Relaxed surfaces of MnCoO2 (R-3m)

Miller indices refer to the conventional cell with roughly a = 3.1 Å, c = 15.1 Å. A slab's termination, or an adsorbate's site, needn't be the most stable one. Unless it was free, the lattice is the bulk crystal's, which may come from another functional.

A (10-14) slab with OH added as an adsorbate (Co8HMn8O17, net moment 1 μB), relaxed in r2SCAN+U with the first 8 atoms held:
34
Lattice="-6.1819 0 0 -3.0909 -6.1153 0 0 0 20.8679" pbc="T T F"
Mn -7.732 -4.602 5.897
Mn -4.641 -4.602 5.9
O -6.187 -3.009 5.876
O -3.095 -3.01 5.876
Co -4.643 -1.528 5.95
Co -1.551 -1.53 5.949
O -6.182 -0.04 5.931
O -3.091 -0.041 5.934
Co -6.185 -6.093 8.089
Co -3.095 -6.084 8.076
O -7.746 -4.622 8.107
O -4.619 -4.617 8.114
Mn -6.188 -3.046 8.088
Mn -3.093 -3.03 8.089
O -4.657 -1.448 8.073
O -1.533 -1.442 8.073
O -6.188 -6.026 10.234
Co -7.738 -4.555 10.278
Co -4.667 -4.558 10.284
O -3.088 -3.057 10.267
O -6.209 -3.049 10.261
Mn -4.635 -1.478 10.284
Mn -1.556 -1.472 10.3
O -3.093 -6.027 10.44
O -7.865 -4.544 12.381
O -4.784 -4.477 12.373
Co -3.17 -3.13 12.383
Co -6.168 -3.004 12.391
O -4.49 -1.595 12.421
Mn -6.192 -6.084 12.527
Mn -3.082 -6.063 12.534
O -1.354 -1.43 12.462
O -9.188 -5.972 14.374
H -0.389 -0.599 14.767

A (10-14) slab with O added as an adsorbate (Co8Mn8O17), relaxed in r2SCAN+U with the first 8 atoms held:
33
Lattice="-6.1819 0 0 -3.0909 -6.1153 0 0 0 20.8679" pbc="T T F"
Mn -7.732 -4.602 5.897
Mn -4.641 -4.602 5.9
O -6.187 -3.009 5.876
O -3.095 -3.01 5.876
Co -4.643 -1.528 5.95
Co -1.551 -1.53 5.949
O -6.182 -0.04 5.931
O -3.091 -0.041 5.934
Co -6.186 -6.09 8.087
Co -3.093 -6.082 8.079
O -7.742 -4.62 8.105
O -4.624 -4.613 8.111
Mn -6.19 -3.045 8.09
Mn -3.091 -3.035 8.088
O -4.653 -1.452 8.071
O -1.536 -1.444 8.079
O -6.182 -6.021 10.237
Co -7.739 -4.554 10.29
Co -4.675 -4.545 10.276
O -3.094 -3.072 10.276
O -6.231 -3.045 10.273
Mn -4.626 -1.479 10.276
Mn -1.566 -1.474 10.29
O -3.086 -6.03 10.395
O -4.788 -4.429 12.344
O -7.908 -4.569 12.429
Co -3.141 -3.078 12.421
Co -6.107 -2.923 12.407
O -4.438 -1.562 12.422
O -1.322 -1.407 12.444
Mn -3.11 -6.028 12.471
Mn -6.192 -6.028 12.563
O -3.242 -6.107 14.303

A (10-14) slab with O added as an adsorbate (Co8Mn8O17, net moment 2 μB), relaxed in r2SCAN+U with the first 8 atoms held:
33
Lattice="-6.1819 0 0 -3.0909 -6.1153 0 0 0 20.8679" pbc="T T F"
Mn -7.732 -4.602 5.897
Mn -4.641 -4.602 5.9
O -6.187 -3.009 5.876
O -3.095 -3.01 5.876
Co -4.643 -1.528 5.95
Co -1.551 -1.53 5.949
O -6.182 -0.04 5.931
O -3.091 -0.041 5.934
Co -6.185 -6.09 8.091
Co -3.094 -6.082 8.074
O -7.75 -4.621 8.11
O -4.62 -4.621 8.111
Mn -6.186 -3.049 8.089
Mn -3.094 -3.032 8.091
O -4.657 -1.445 8.072
O -1.531 -1.444 8.072
O -6.185 -6.023 10.237
Co -7.727 -4.547 10.286
Co -4.645 -4.547 10.286
O -6.188 -3.061 10.261
O -3.094 -3.058 10.269
Mn -4.635 -1.476 10.281
Mn -1.552 -1.474 10.282
O -3.094 -6.027 10.453
O -7.745 -4.482 12.375
O -4.64 -4.478 12.372
Co -6.182 -2.979 12.401
Co -3.095 -3.007 12.407
O -4.641 -1.509 12.437
O -1.528 -1.502 12.441
Mn -6.186 -6.04 12.516
Mn -3.094 -6.03 12.526
O -3.088 -5.97 14.293

A (10-14) slab with O added as an adsorbate (Co8Mn8O17, net moment 2 μB), relaxed in r2SCAN+U with the first 8 atoms held:
33
Lattice="-6.1819 0 0 -3.0909 -6.1153 0 0 0 20.8679" pbc="T T F"
Mn -7.732 -4.602 5.897
Mn -4.641 -4.602 5.9
O -6.187 -3.009 5.876
O -3.095 -3.01 5.876
Co -4.643 -1.528 5.95
Co -1.551 -1.53 5.949
O -6.182 -0.04 5.931
O -3.091 -0.041 5.934
Co -6.184 -6.092 8.088
Co -3.094 -6.082 8.076
O -7.744 -4.621 8.106
O -4.623 -4.618 8.111
Mn -6.188 -3.048 8.089
Mn -3.093 -3.034 8.091
O -4.656 -1.447 8.076
O -1.534 -1.443 8.074
O -6.186 -6.037 10.247
Co -7.733 -4.561 10.281
Co -4.663 -4.558 10.282
O -6.21 -3.069 10.258
O -3.089 -3.082 10.262
Mn -4.631 -1.488 10.281
Mn -1.552 -1.485 10.291
O -3.092 -6.037 10.446
O -7.856 -4.558 12.384
O -4.754 -4.471 12.364
Co -3.12 -3.076 12.412
Co -6.123 -2.96 12.401
O -4.484 -1.581 12.424
Mn -6.191 -6.059 12.518
Mn -3.098 -6.041 12.524
O -1.366 -1.465 12.453
O -3.024 -5.967 14.299

A (10-14) slab with O2H added as an adsorbate (Co8HMn8O18, net moment 1 μB), relaxed in r2SCAN+U with the first 8 atoms held:
35
Lattice="-6.1819 0 0 -3.0909 -6.1153 0 0 0 20.8679" pbc="T T F"
Mn -7.732 -4.602 5.897
Mn -4.641 -4.602 5.9
O -6.187 -3.009 5.876
O -3.095 -3.01 5.876
Co -4.643 -1.528 5.95
Co -1.551 -1.53 5.949
O -6.182 -0.04 5.931
O -3.091 -0.041 5.934
Co -6.188 -6.089 8.09
Co -3.089 -6.084 8.077
O -7.743 -4.62 8.108
O -4.619 -4.618 8.109
Mn -6.187 -3.043 8.087
Mn -3.091 -3.033 8.09
O -4.654 -1.45 8.08
O -1.537 -1.442 8.068
O -6.186 -6.021 10.243
Co -7.734 -4.557 10.298
Co -4.667 -4.551 10.263
O -6.221 -3.053 10.256
O -3.093 -3.066 10.272
Mn -4.619 -1.466 10.305
Mn -1.566 -1.468 10.274
O -3.083 -6.037 10.419
O -4.762 -4.411 12.316
O -7.896 -4.574 12.426
Co -3.126 -3.062 12.408
Co -6.111 -2.928 12.36
O -1.34 -1.469 12.425
Mn -3.152 -6.023 12.503
O -4.471 -1.539 12.48
Mn -6.192 -6.009 12.622
O -3.424 -5.835 14.392
O -4.813 -6.036 14.689
H -1.72 -0.858 14.936

A (10-14) slab with O2H added as an adsorbate (Co8HMn8O18, net moment 1 μB), relaxed in r2SCAN+U with the first 8 atoms held:
35
Lattice="-6.1819 0 0 -3.0909 -6.1153 0 0 0 20.8679" pbc="T T F"
Mn -7.732 -4.602 5.897
Mn -4.641 -4.602 5.9
O -6.187 -3.009 5.876
O -3.095 -3.01 5.876
Co -4.643 -1.528 5.95
Co -1.551 -1.53 5.949
O -6.182 -0.04 5.931
O -3.091 -0.041 5.934
Co -6.183 -6.088 8.091
Co -3.096 -6.081 8.071
O -7.746 -4.621 8.107
O -4.621 -4.62 8.112
Mn -6.187 -3.049 8.089
Mn -3.093 -3.035 8.09
O -4.654 -1.446 8.069
O -1.533 -1.444 8.077
O -6.186 -6.018 10.248
Co -4.645 -4.552 10.301
Co -7.72 -4.546 10.289
O -6.183 -3.059 10.262
O -3.09 -3.066 10.268
Mn -4.631 -1.475 10.263
Mn -1.556 -1.469 10.296
O -3.093 -6.026 10.432
O -7.719 -4.451 12.392
O -4.618 -4.5 12.41
Co -6.182 -2.972 12.39
Co -3.099 -3.006 12.398
O -4.653 -1.523 12.405
Mn -9.233 -6.038 12.515
O -1.55 -1.503 12.462
Mn -6.183 -6.051 12.556
O -9.075 -6.064 14.426
O -7.719 -5.915 14.793
H -7.665 -4.953 14.916

A (10-14) slab with O2H added as an adsorbate (Co8HMn8O18, net moment 1 μB), relaxed in r2SCAN+U with the first 8 atoms held:
35
Lattice="-6.1819 0 0 -3.0909 -6.1153 0 0 0 20.8679" pbc="T T F"
Mn -7.732 -4.602 5.897
Mn -4.641 -4.602 5.9
O -6.187 -3.009 5.876
O -3.095 -3.01 5.876
Co -4.643 -1.528 5.95
Co -1.551 -1.53 5.949
O -6.182 -0.04 5.931
O -3.091 -0.041 5.934
Co -6.18 -6.098 8.097
Co -3.096 -6.086 8.075
O -7.745 -4.62 8.127
O -4.616 -4.62 8.108
Mn -6.178 -3.044 8.074
Mn -3.09 -3.03 8.104
O -1.533 -1.451 8.068
O -4.663 -1.445 8.068
O -6.166 -6.063 10.222
O -6.201 -3.075 10.239
Co -7.723 -4.545 10.262
Co -4.648 -4.548 10.281
O -3.134 -3.031 10.285
Mn -4.648 -1.477 10.287
Mn -1.559 -1.492 10.287
O -3.091 -6.018 10.421
O -7.697 -4.471 12.307
O -4.646 -4.497 12.383
Co -6.204 -2.968 12.386
Co -3.083 -3.019 12.43
Mn -6.208 -6.06 12.453
Mn -3.094 -5.988 12.505
O -4.716 -1.496 12.46
O -1.568 -1.519 12.452
O -3.015 -5.816 14.407
O -3.112 -4.452 14.757
H -4.07 -4.349 14.88

A (10-14) slab with O2H added as an adsorbate (Co8HMn8O18, net moment 1 μB), relaxed in r2SCAN+U with the first 8 atoms held:
35
Lattice="-6.1819 0 0 -3.0909 -6.1153 0 0 0 20.8679" pbc="T T F"
Mn -7.732 -4.602 5.897
Mn -4.641 -4.602 5.9
O -6.187 -3.009 5.876
O -3.095 -3.01 5.876
Co -4.643 -1.528 5.95
Co -1.551 -1.53 5.949
O -6.182 -0.04 5.931
O -3.091 -0.041 5.934
Co -6.185 -6.106 8.081
Co -3.094 -6.112 8.075
O -7.753 -4.625 8.102
O -4.623 -4.629 8.098
Mn -6.183 -3.058 8.085
Mn -3.097 -3.042 8.095
O -4.652 -1.454 8.076
O -1.533 -1.46 8.08
O -6.185 -6.069 10.222
O -6.156 -3.078 10.245
Co -7.706 -4.582 10.258
Co -4.638 -4.582 10.262
O -3.101 -3.093 10.292
Mn -4.633 -1.515 10.301
Mn -1.565 -1.516 10.294
O -3.099 -6.073 10.424
O -4.522 -4.637 12.347
O -7.565 -4.501 12.312
Co -6.258 -2.979 12.367
Mn -3.11 -6.042 12.498
Co -3.032 -3.172 12.503
O -1.697 -1.605 12.468
O -4.871 -1.455 12.474
Mn -3.117 -0.001 12.484
O -2.912 -5.656 14.374
O -3 -4.224 14.554
H -3.892 -4.144 14.92

A (10-14) slab with OH added as an adsorbate (Co8HMn8O17, net moment 3 μB), relaxed in r2SCAN+U with the first 8 atoms held:
34
Lattice="-6.1819 0 0 -3.0909 -6.1153 0 0 0 20.8679" pbc="T T F"
Mn -7.732 -4.602 5.897
Mn -4.641 -4.602 5.9
O -6.187 -3.009 5.876
O -3.095 -3.01 5.876
Co -4.643 -1.528 5.95
Co -1.551 -1.53 5.949
O -6.182 -0.04 5.931
O -3.091 -0.041 5.934
Co -6.184 -6.087 8.086
Co -3.095 -6.094 8.088
O -7.739 -4.608 8.104
O -4.63 -4.604 8.105
Mn -6.185 -3.042 8.082
Mn -3.093 -3.039 8.093
O -4.633 -1.461 8.071
O -1.553 -1.458 8.074
O -6.182 -6.023 10.253
O -3.096 -6.036 10.273
Co -7.736 -4.544 10.27
Co -4.63 -4.544 10.267
O -6.186 -3.063 10.269
Mn -4.634 -1.486 10.27
Mn -1.552 -1.486 10.285
O -3.089 -3.052 10.371
Mn -6.19 -6.084 12.449
O -7.783 -4.426 12.36
O -4.579 -4.44 12.351
Co -6.171 -3.004 12.401
O -4.589 -1.559 12.416
Mn -3.09 -5.999 12.497
Co -3.089 -3.032 12.461
O -1.618 -1.587 12.459
O -3.162 -3.143 14.271
H -2.351 -2.749 14.617

A (10-14) slab with OH added as an adsorbate (Co8HMn8O17, net moment 1 μB), relaxed in r2SCAN+U with the first 8 atoms held:
34
Lattice="-6.1819 0 0 -3.0909 -6.1153 0 0 0 20.8679" pbc="T T F"
Mn -7.732 -4.602 5.897
Mn -4.641 -4.602 5.9
O -6.187 -3.009 5.876
O -3.095 -3.01 5.876
Co -4.643 -1.528 5.95
Co -1.551 -1.53 5.949
O -6.182 -0.04 5.931
O -3.091 -0.041 5.934
Co -6.186 -6.089 8.087
Co -3.093 -6.091 8.086
O -7.742 -4.599 8.098
O -4.625 -4.599 8.108
Mn -6.186 -3.043 8.078
Mn -3.094 -3.041 8.087
O -4.629 -1.47 8.079
O -1.562 -1.467 8.076
O -6.196 -6.044 10.226
O -3.085 -6.006 10.235
Co -7.732 -4.552 10.275
Co -4.669 -4.553 10.283
O -6.197 -3.066 10.25
Mn -4.659 -1.473 10.286
Mn -1.541 -1.472 10.282
O -3.11 -3.052 10.48
O -4.771 -4.524 12.377
O -7.808 -4.447 12.361
Co -6.204 -3.001 12.401
O -1.398 -1.448 12.416
Mn -6.17 -6.115 12.472
Mn -3.124 -5.968 12.494
Co -3.099 -3.039 12.475
O -4.531 -1.593 12.453
O -3.034 -3.081 14.26
H -3.915 -2.846 14.578

A (10-14) slab with OH added as an adsorbate (Co8HMn8O17, net moment 1 μB), relaxed in r2SCAN+U with the first 8 atoms held:
34
Lattice="-6.1819 0 0 -3.0909 -6.1153 0 0 0 20.8679" pbc="T T F"
Mn -7.732 -4.602 5.897
Mn -4.641 -4.602 5.9
O -6.187 -3.009 5.876
O -3.095 -3.01 5.876
Co -4.643 -1.528 5.95
Co -1.551 -1.53 5.949
O -6.182 -0.04 5.931
O -3.091 -0.041 5.934
Co -6.178 -6.108 8.082
Co -3.1 -6.11 8.084
O -4.633 -4.613 8.092
Mn -6.178 -3.029 8.072
Mn -3.103 -3.023 8.092
O -4.638 -1.452 8.068
O -1.551 -1.461 8.065
O -7.732 -4.61 8.191
O -6.219 -6.059 10.206
O -3.049 -6.018 10.213
O -6.217 -3.071 10.204
Co -7.767 -4.587 10.263
Co -4.643 -4.567 10.262
O -3.065 -3.089 10.276
Mn -4.638 -1.529 10.336
Mn -1.535 -1.484 10.323
O -7.614 -4.481 12.109
O -4.754 -4.511 12.295
Co -6.136 -2.992 12.374
Mn -3.068 -0.003 12.436
O -4.625 -1.517 12.512
O -1.498 -1.537 12.486
Co -3.061 -3.124 12.658
Mn -3.095 -5.993 12.795
O -2.872 -4.425 14.225
H -3.607 -4.355 14.841

A (10-14) slab with OH added as an adsorbate (Co8HMn8O17, net moment 1 μB), relaxed in r2SCAN+U with the first 8 atoms held:
34
Lattice="-6.1819 0 0 -3.0909 -6.1153 0 0 0 20.8679" pbc="T T F"
Mn -7.732 -4.602 5.897
Mn -4.641 -4.602 5.9
O -6.187 -3.009 5.876
O -3.095 -3.01 5.876
Co -4.643 -1.528 5.95
Co -1.551 -1.53 5.949
O -6.182 -0.04 5.931
O -3.091 -0.041 5.934
Co -6.187 -6.088 8.087
Co -3.093 -6.091 8.088
O -7.745 -4.597 8.101
O -4.624 -4.598 8.104
Mn -6.184 -3.044 8.081
Mn -3.095 -3.042 8.084
O -4.626 -1.47 8.079
O -1.562 -1.47 8.075
O -6.189 -6.04 10.221
O -3.092 -6.01 10.233
O -6.183 -3.066 10.249
Co -7.723 -4.554 10.28
Co -4.655 -4.553 10.286
Mn -4.65 -1.475 10.291
Mn -1.538 -1.469 10.276
O -3.097 -3.055 10.498
O -7.723 -4.499 12.364
O -4.686 -4.494 12.382
Co -6.214 -3 12.397
O -1.503 -1.489 12.412
Mn -6.182 -6.087 12.474
Mn -3.1 -6.011 12.493
Co -3.099 -3.04 12.478
O -4.645 -1.533 12.455
O -3.046 -3.084 14.254
H -3.939 -2.905 14.575

A (10-14) slab with OH added as an adsorbate (Co8HMn8O17, net moment 1 μB), relaxed in r2SCAN+U with the first 8 atoms held:
34
Lattice="-6.1819 0 0 -3.0909 -6.1153 0 0 0 20.8679" pbc="T T F"
Mn -7.732 -4.602 5.897
Mn -4.641 -4.602 5.9
O -6.187 -3.009 5.876
O -3.095 -3.01 5.876
Co -4.643 -1.528 5.95
Co -1.551 -1.53 5.949
O -6.182 -0.04 5.931
O -3.091 -0.041 5.934
Co -6.187 -6.088 8.082
Co -3.092 -6.093 8.084
O -7.742 -4.599 8.102
O -4.628 -4.601 8.104
Mn -6.184 -3.043 8.077
Mn -3.096 -3.041 8.099
O -4.63 -1.467 8.076
O -1.558 -1.467 8.072
O -6.189 -6.032 10.227
O -3.09 -6.019 10.236
Co -7.731 -4.552 10.27
Co -4.642 -4.554 10.274
O -6.185 -3.068 10.262
Mn -4.637 -1.483 10.287
Mn -1.551 -1.478 10.268
O -3.1 -3.055 10.437
O -7.728 -4.484 12.373
O -4.662 -4.509 12.375
Co -6.179 -3.003 12.381
O -1.53 -1.513 12.417
Mn -6.187 -6.055 12.453
Mn -3.1 -6.041 12.47
O -4.65 -1.498 12.458
Co -3.056 -3.031 12.58
O -3.09 -3.091 14.393
H -3.932 -2.825 14.776

A (10-14) slab with O added as an adsorbate (Co8Mn8O17), relaxed in r2SCAN+U with the first 8 atoms held:
33
Lattice="-6.1819 0 0 -3.0909 -6.1153 0 0 0 20.8679" pbc="T T F"
Mn -7.732 -4.602 5.897
Mn -4.641 -4.602 5.9
O -6.187 -3.009 5.876
O -3.095 -3.01 5.876
Co -4.643 -1.528 5.95
Co -1.551 -1.53 5.949
O -6.182 -0.04 5.931
O -3.091 -0.041 5.934
Co -6.198 -6.076 8.089
Co -3.087 -6.079 8.075
O -7.738 -4.608 8.092
O -4.638 -4.61 8.088
Mn -6.175 -3.062 8.078
Mn -3.103 -3.065 8.113
O -4.637 -1.459 8.053
O -1.555 -1.471 8.197
O -6.169 -6.033 10.206
O -3.173 -6.044 10.18
O -6.181 -3.064 10.22
Mn -1.542 -1.461 10.212
Co -7.7 -4.558 10.322
Co -4.662 -4.566 10.324
O -2.991 -2.994 10.31
Mn -4.609 -1.483 10.265
O -1.48 -1.458 12.061
O -4.837 -1.476 12.327
Mn -3.085 -5.974 12.427
O -7.662 -4.512 12.429
O -4.57 -4.428 12.426
Co -6.192 -3.031 12.364
Co -3.131 -2.933 12.705
Mn -3.144 -0.129 12.804
O -2.945 -1.882 14.057

A (10-14) slab with O added as an adsorbate (Co8Mn8O17, net moment 2 μB), relaxed in r2SCAN+U with the first 8 atoms held:
33
Lattice="-6.1819 0 0 -3.0909 -6.1153 0 0 0 20.8679" pbc="T T F"
Mn -7.732 -4.602 5.897
Mn -4.641 -4.602 5.9
O -6.187 -3.009 5.876
O -3.095 -3.01 5.876
Co -4.643 -1.528 5.95
Co -1.551 -1.53 5.949
O -6.182 -0.04 5.931
O -3.091 -0.041 5.934
Co -6.185 -6.085 8.084
Co -3.094 -6.095 8.087
O -7.734 -4.608 8.106
O -4.637 -4.608 8.106
Mn -6.186 -3.041 8.085
Mn -3.094 -3.042 8.091
O -4.637 -1.458 8.073
O -1.55 -1.458 8.073
O -6.185 -6.011 10.259
O -3.094 -6.042 10.261
Co -7.748 -4.541 10.271
Co -4.622 -4.541 10.271
O -6.185 -3.06 10.293
O -3.094 -3.062 10.332
Mn -4.619 -1.493 10.276
Mn -1.57 -1.493 10.276
O -7.746 -4.481 12.392
O -4.625 -4.481 12.391
Co -6.185 -3.005 12.386
Mn -3.094 -6.058 12.461
Mn -6.185 -6.029 12.455
O -4.624 -1.51 12.452
O -1.564 -1.509 12.452
Co -3.094 -3.012 12.697
O -3.094 -3.098 14.406

A (10-14) slab with O added as an adsorbate (Co8Mn8O17, net moment 2 μB), relaxed in r2SCAN+U with the first 8 atoms held:
33
Lattice="-6.1819 0 0 -3.0909 -6.1153 0 0 0 20.8679" pbc="T T F"
Mn -7.732 -4.602 5.897
Mn -4.641 -4.602 5.9
O -6.187 -3.009 5.876
O -3.095 -3.01 5.876
Co -4.643 -1.528 5.95
Co -1.551 -1.53 5.949
O -6.182 -0.04 5.931
O -3.091 -0.041 5.934
Co -6.185 -6.082 8.078
Co -3.094 -6.079 8.069
O -7.733 -4.59 8.099
O -4.638 -4.59 8.1
Mn -3.094 -3.055 8.109
Mn -6.186 -3.047 8.083
O -4.633 -1.477 8.078
O -1.554 -1.477 8.078
O -6.184 -6.031 10.207
O -3.095 -5.964 10.166
Mn -4.622 -1.458 10.249
Mn -1.567 -1.458 10.249
Co -7.704 -4.579 10.309
Co -4.667 -4.578 10.31
O -6.187 -3.101 10.323
O -3.093 -3.054 10.492
O -4.913 -1.297 12.344
O -1.278 -1.297 12.342
Mn -3.096 -6.004 12.389
Co -6.184 -2.951 12.379
O -7.793 -4.618 12.487
O -4.58 -4.617 12.485
Co -3.094 -3.18 12.619
Mn -3.094 -0.252 12.832
O -3.095 -2.117 13.957

A (10-14) slab with O added as an adsorbate (Co8Mn8O17), relaxed in r2SCAN+U with the first 8 atoms held:
33
Lattice="-6.1819 0 0 -3.0909 -6.1153 0 0 0 20.8679" pbc="T T F"
Mn -7.732 -4.602 5.897
Mn -4.641 -4.602 5.9
O -6.187 -3.009 5.876
O -3.095 -3.01 5.876
Co -4.643 -1.528 5.95
Co -1.551 -1.53 5.949
O -6.182 -0.04 5.931
O -3.091 -0.041 5.934
Co -6.184 -6.087 8.085
Co -3.093 -6.096 8.085
O -7.748 -4.597 8.102
O -4.621 -4.595 8.105
Mn -6.185 -3.047 8.085
Mn -3.093 -3.041 8.089
O -4.625 -1.47 8.074
O -1.562 -1.468 8.072
O -6.182 -6.042 10.225
O -3.091 -6.041 10.236
O -6.19 -3.082 10.247
Co -7.729 -4.57 10.273
Co -4.64 -4.572 10.274
Mn -4.645 -1.489 10.274
Mn -1.54 -1.495 10.276
O -3.097 -3.078 10.494
O -7.714 -4.543 12.36
O -4.656 -4.542 12.369
Co -6.161 -3.056 12.389
O -4.641 -1.553 12.412
O -1.525 -1.541 12.405
Mn -6.181 -6.114 12.462
Mn -3.092 -6.07 12.474
Co -3.079 -3.06 12.53
O -3.073 -3.092 14.125

A (10-14) slab with O2H added as an adsorbate (Co8HMn8O18, net moment 3 μB), relaxed in r2SCAN+U with the first 8 atoms held:
35
Lattice="-6.1819 0 0 -3.0909 -6.1153 0 0 0 20.8679" pbc="T T F"
Mn -7.732 -4.602 5.897
Mn -4.641 -4.602 5.9
O -6.187 -3.009 5.876
O -3.095 -3.01 5.876
Co -4.643 -1.528 5.95
Co -1.551 -1.53 5.949
O -6.182 -0.04 5.931
O -3.091 -0.041 5.934
Co -6.183 -6.091 8.084
Co -3.093 -6.095 8.09
O -7.743 -4.602 8.101
O -4.627 -4.604 8.103
Mn -6.184 -3.04 8.079
Mn -3.096 -3.035 8.094
O -4.632 -1.461 8.074
O -1.554 -1.464 8.073
O -6.18 -6.036 10.235
O -3.094 -6.035 10.272
Co -7.736 -4.557 10.253
Co -4.629 -4.554 10.262
O -6.176 -3.064 10.257
Mn -4.641 -1.478 10.291
Mn -1.541 -1.484 10.286
O -3.093 -3.042 10.403
O -7.759 -4.447 12.311
O -4.622 -4.45 12.338
Mn -6.182 -6.091 12.423
Co -6.181 -3.006 12.386
Co -3.088 -3.092 12.455
O -4.563 -1.579 12.463
O -1.579 -1.562 12.459
Mn -3.082 -6.029 12.591
O -3.021 -3.272 14.287
O -3.081 -4.687 14.623
H -3.952 -4.722 15.046

A (10-14) slab with O2H added as an adsorbate (Co8HMn8O18, net moment 1 μB), relaxed in r2SCAN+U with the first 8 atoms held:
35
Lattice="-6.1819 0 0 -3.0909 -6.1153 0 0 0 20.8679" pbc="T T F"
Mn -7.732 -4.602 5.897
Mn -4.641 -4.602 5.9
O -6.187 -3.009 5.876
O -3.095 -3.01 5.876
Co -4.643 -1.528 5.95
Co -1.551 -1.53 5.949
O -6.182 -0.04 5.931
O -3.091 -0.041 5.934
Co -6.187 -6.088 8.082
Co -3.094 -6.091 8.081
O -7.737 -4.595 8.102
O -4.635 -4.604 8.104
Mn -6.181 -3.042 8.084
Mn -3.101 -3.041 8.095
O -4.634 -1.462 8.078
O -1.554 -1.468 8.067
O -6.187 -6.028 10.229
O -3.098 -6.018 10.226
Mn -1.552 -1.484 10.249
Co -7.73 -4.552 10.253
Co -4.642 -4.546 10.289
O -6.17 -3.064 10.299
Mn -4.642 -1.487 10.297
O -3.102 -3.055 10.386
O -7.741 -4.535 12.344
Mn -6.191 -6.057 12.45
Mn -3.102 -6.063 12.442
O -4.642 -4.507 12.434
O -1.533 -1.462 12.383
Co -6.226 -3.016 12.46
Co -3.078 -3.045 12.541
O -4.649 -1.503 12.481
O -2.728 -2.917 14.414
O -7.527 -3.115 14.673
H -7.416 -2.602 15.486

A (10-14) slab with O2H added as an adsorbate (Co8HMn8O18, net moment 1 μB), relaxed in r2SCAN+U with the first 8 atoms held:
35
Lattice="-6.1819 0 0 -3.0909 -6.1153 0 0 0 20.8679" pbc="T T F"
Mn -7.732 -4.602 5.897
Mn -4.641 -4.602 5.9
O -6.187 -3.009 5.876
O -3.095 -3.01 5.876
Co -4.643 -1.528 5.95
Co -1.551 -1.53 5.949
O -6.182 -0.04 5.931
O -3.091 -0.041 5.934
Co -6.186 -6.088 8.082
Co -3.095 -6.091 8.082
O -7.738 -4.595 8.103
O -4.634 -4.602 8.103
Mn -6.181 -3.04 8.087
Mn -3.101 -3.039 8.094
O -4.635 -1.461 8.077
O -1.555 -1.468 8.067
O -6.183 -6.026 10.229
O -3.101 -6.028 10.232
Co -7.731 -4.552 10.251
Co -4.64 -4.544 10.284
O -6.173 -3.064 10.306
Mn -4.642 -1.489 10.299
Mn -1.552 -1.489 10.256
O -3.107 -3.058 10.389
O -7.744 -4.553 12.327
Mn -3.092 -6.073 12.436
Mn -6.185 -6.041 12.44
O -4.615 -4.462 12.43
O -1.573 -1.459 12.389
Co -6.249 -3.031 12.48
O -4.647 -1.543 12.487
Co -3.104 -3.033 12.563
O -2.62 -2.992 14.399
O -7.382 -3.114 14.587
H -7.206 -2.341 15.144

A (10-14) slab with O2H added as an adsorbate (Co8HMn8O18, net moment 3 μB), relaxed in r2SCAN+U with the first 8 atoms held:
35
Lattice="-6.1819 0 0 -3.0909 -6.1153 0 0 0 20.8679" pbc="T T F"
Mn -7.732 -4.602 5.897
Mn -4.641 -4.602 5.9
O -6.187 -3.009 5.876
O -3.095 -3.01 5.876
Co -4.643 -1.528 5.95
Co -1.551 -1.53 5.949
O -6.182 -0.04 5.931
O -3.091 -0.041 5.934
Co -6.184 -6.09 8.085
Co -3.093 -6.093 8.085
O -7.738 -4.595 8.1
O -4.631 -4.605 8.103
Mn -6.177 -3.041 8.088
Mn -3.103 -3.038 8.09
O -4.631 -1.46 8.079
O -1.556 -1.471 8.067
O -6.178 -6.027 10.235
O -3.099 -6.033 10.242
Co -7.727 -4.551 10.235
Co -4.642 -4.541 10.293
O -6.173 -3.058 10.297
Mn -4.645 -1.49 10.312
Mn -1.544 -1.49 10.251
O -3.115 -3.059 10.403
O -7.77 -4.491 12.287
Mn -6.19 -6.058 12.443
Mn -3.097 -6.042 12.449
O -4.575 -4.454 12.428
O -1.609 -1.526 12.383
Co -6.211 -3.038 12.516
Co -3.016 -3.036 12.457
O -4.586 -1.549 12.479
O -2.762 -3.153 14.278
O -7.519 -3.109 14.562
H -1.264 -2.22 14.937

A (10-14) slab with O2H added as an adsorbate (Co8HMn8O18), relaxed in r2SCAN+U with the first 8 atoms held:
35
Lattice="-6.1819 0 0 -3.0909 -6.1153 0 0 0 20.8679" pbc="T T F"
Mn -7.732 -4.602 5.897
Mn -4.641 -4.602 5.9
O -6.187 -3.009 5.876
O -3.095 -3.01 5.876
Co -4.643 -1.528 5.95
Co -1.551 -1.53 5.949
O -6.182 -0.04 5.931
O -3.091 -0.041 5.934
Co -6.18 -6.088 8.081
Co -3.099 -6.088 8.082
O -7.733 -4.613 8.093
O -4.637 -4.598 8.101
Mn -6.2 -3.048 8.088
Mn -3.081 -3.047 8.095
O -4.639 -1.475 8.126
O -1.549 -1.453 8.063
O -6.206 -6.038 10.203
O -3.071 -6.037 10.209
Co -4.642 -4.54 10.246
Mn -4.64 -1.487 10.238
Co -7.734 -4.55 10.298
O -6.19 -3.049 10.275
O -3.1 -3.045 10.304
Mn -1.549 -1.493 10.306
O -4.665 -4.575 12.289
O -4.646 -1.444 12.25
Mn -6.181 -6.058 12.426
Mn -3.103 -6.035 12.443
O -7.723 -4.499 12.424
Co -6.149 -3.022 12.493
O -1.534 -1.503 12.469
Co -3.09 -3.01 12.57
O -3.717 -3.044 14.429
O -5.145 -2.843 14.465
H -5.384 -3.311 15.275
